Relaxed surfaces of PbSn3O8 (Cmmm)

Miller indices refer to the conventional cell with roughly a = 6.8 Å, b = 6.8 Å, c = 6.5 Å. A slab's termination, or an adsorbate's site, needn't be the most stable one. Unless it was free, the lattice is the bulk crystal's, which may come from another functional.

A (100) slab (32 O, 4 Pb and 12 Sn atoms), relaxed in r2SCAN+rVV10:
48
Lattice="6.4978 0 0 0 6.7727 0 0 0 27.2526" pbc="T T F"
O 3.249 0 7.12
O 0 0 7.152
Sn 1.643 0 8.29
Sn 4.855 0 8.29
O 1.703 2.103 8.387
O 4.794 2.103 8.387
O 1.703 4.67 8.387
O 4.794 4.67 8.387
Pb 0 3.386 8.646
Sn 3.249 3.386 8.733
O 0 0 9.688
O 3.249 0 9.761
O 0 3.386 10.748
O 3.249 3.386 10.712
Pb 0 0 11.788
Sn 3.249 0 11.806
O 1.693 1.352 11.914
O 4.805 1.352 11.914
O 1.693 5.421 11.914
O 4.805 5.421 11.914
Sn 1.641 3.386 12.065
Sn 4.857 3.386 12.065
O 0 3.386 13.295
O 3.249 3.386 13.342
O 3.249 0 13.91
O 0 0 13.958
Sn 1.641 0 15.188
Sn 4.857 0 15.188
O 1.693 2.035 15.338
O 4.805 2.035 15.338
O 1.693 4.738 15.338
O 4.805 4.738 15.338
Sn 3.249 3.386 15.446
Pb 0 3.386 15.464
O 0 0 16.504
O 3.249 0 16.541
O 3.249 3.386 17.492
O 0 3.386 17.565
Sn 3.249 0 18.519
Pb 0 0 18.607
O 1.703 1.284 18.865
O 4.794 1.284 18.865
O 1.703 5.489 18.865
O 4.794 5.489 18.865
Sn 1.643 3.386 18.963
Sn 4.855 3.386 18.963
O 0 3.386 20.1
O 3.249 3.386 20.133

A (010) slab (32 O, 4 Pb and 12 Sn atoms), relaxed in r2SCAN+rVV10:
48
Lattice="6.4978 0 0 0 6.7919 0 0 0 27.2589" pbc="T T F"
O 1.729 0 7.091
O 4.769 0 7.091
Pb 0 0 8.199
Sn 3.249 0 8.383
O 3.249 2.14 8.431
O 0 2.179 8.444
O 0 4.613 8.444
O 3.249 4.652 8.431
Sn 1.637 3.396 8.723
Sn 4.861 3.396 8.723
O 1.675 0 9.78
O 4.823 0 9.78
O 1.677 3.396 10.703
O 4.821 3.396 10.703
Sn 1.65 0 11.792
Sn 4.848 0 11.792
O 0 1.271 11.923
O 3.249 1.334 11.893
O 0 5.521 11.923
O 3.249 5.457 11.893
Sn 3.249 3.396 12.048
Pb 0 3.396 12.122
O 1.71 3.396 13.387
O 4.788 3.396 13.387
O 1.71 0 13.872
O 4.788 0 13.872
Pb 0 0 15.137
Sn 3.249 0 15.211
O 0 2.125 15.336
O 0 4.667 15.336
O 3.249 2.062 15.366
O 3.249 4.73 15.366
Sn 1.65 3.396 15.466
Sn 4.848 3.396 15.466
O 1.677 0 16.556
O 4.821 0 16.556
O 1.675 3.396 17.479
O 4.823 3.396 17.479
Sn 1.637 0 18.536
Sn 4.861 0 18.536
O 0 1.217 18.815
O 3.249 1.256 18.828
O 3.249 5.536 18.828
O 0 5.575 18.815
Sn 3.249 3.396 18.876
Pb 0 3.396 19.06
O 1.729 3.396 20.168
O 4.769 3.396 20.168

A (110) slab (24 O, 3 Pb and 9 Sn atoms), relaxed in r2SCAN+rVV10 with the first 16 atoms held:
36
Lattice="4.7958 0 0 0 6.4978 0 0 0 28.292" pbc="T T F"
O 3.85 1.691 11.49
O 3.85 4.806 11.49
O 1.468 3.249 12.006
O 1.513 0 12.05
Sn 2.405 1.65 12.94
Sn 2.405 4.848 12.94
O 3.297 0 13.829
O 3.341 3.249 13.873
O 0.96 1.691 14.389
O 0.96 4.806 14.389
Pb 0.014 0 15.337
Sn 0.014 3.249 15.337
O 3.863 1.691 16.286
O 3.863 4.806 16.286
O 1.526 0 16.846
O 1.482 3.249 16.802
O 1.684 0 7.132
O 1.769 3.249 7.058
Sn 2.332 1.639 8.113
Sn 2.332 4.859 8.113
O 3.425 0 8.932
O 3.459 3.249 8.983
O 1.003 1.695 9.626
O 1.003 4.802 9.626
Pb 0 0 10.545
Sn 0.005 3.249 10.541
Sn 2.421 1.638 17.734
Sn 2.421 4.86 17.734
O 3.365 0 18.609
O 3.39 3.249 18.625
O 1.096 1.683 19.277
O 1.096 4.815 19.277
Sn 4.782 3.249 20.083
Pb 4.75 0 20.247
O 4.14 1.73 21.23
O 4.14 4.768 21.23

A (100) slab (48 O, 6 Pb and 18 Sn atoms), relaxed in r2SCAN+rVV10 with the first 24 atoms held:
72
Lattice="6.4978 0 0 0 6.7727 0 0 0 34.0445" pbc="T T F"
O 3.249 0 14.002
O 0 0 14.065
Sn 1.65 0 15.324
Sn 4.848 0 15.324
O 1.691 2.046 15.324
O 4.806 2.046 15.324
Pb 0 3.386 15.324
Sn 3.249 3.386 15.324
O 1.691 4.726 15.324
O 4.806 4.726 15.324
O 0 0 16.584
O 3.249 0 16.647
O 3.249 3.386 17.398
O 0 3.386 17.46
Pb 0 0 18.72
Sn 3.249 0 18.72
O 1.691 1.34 18.72
O 4.806 1.34 18.72
Sn 1.65 3.386 18.72
Sn 4.848 3.386 18.72
O 1.691 5.433 18.72
O 4.806 5.433 18.72
O 0 3.386 19.98
O 3.249 3.386 20.043
O 0 0 7.221
O 3.249 0 7.186
Sn 1.642 0 8.361
Sn 4.856 0 8.361
O 1.703 2.103 8.368
O 4.794 2.103 8.368
O 1.703 4.67 8.368
O 4.794 4.67 8.368
Pb 0 3.386 8.587
Sn 3.249 3.386 8.681
O 0 0 9.766
O 3.249 0 9.825
O 0 3.386 10.69
O 3.249 3.386 10.659
Pb 0 0 11.888
Sn 3.249 0 11.888
O 1.695 1.354 11.938
O 4.802 1.354 11.938
O 1.695 5.418 11.938
O 4.802 5.418 11.938
Sn 1.643 3.386 11.99
Sn 4.855 3.386 11.99
O 0 3.386 13.209
O 3.249 3.386 13.271
O 0 0 20.836
O 3.249 0 20.774
Sn 1.643 0 22.055
Sn 4.855 0 22.055
O 1.695 2.032 22.107
O 4.802 2.032 22.107
O 1.695 4.741 22.107
O 4.802 4.741 22.107
Pb 0 3.386 22.156
Sn 3.249 3.386 22.156
O 0 0 23.355
O 3.249 0 23.385
O 3.249 3.386 24.22
O 0 3.386 24.279
Sn 3.249 0 25.364
Pb 0 0 25.457
O 1.703 1.283 25.676
O 4.794 1.283 25.676
Sn 1.642 3.386 25.684
Sn 4.856 3.386 25.684
O 1.703 5.489 25.676
O 4.794 5.489 25.676
O 0 3.386 26.824
O 3.249 3.386 26.858
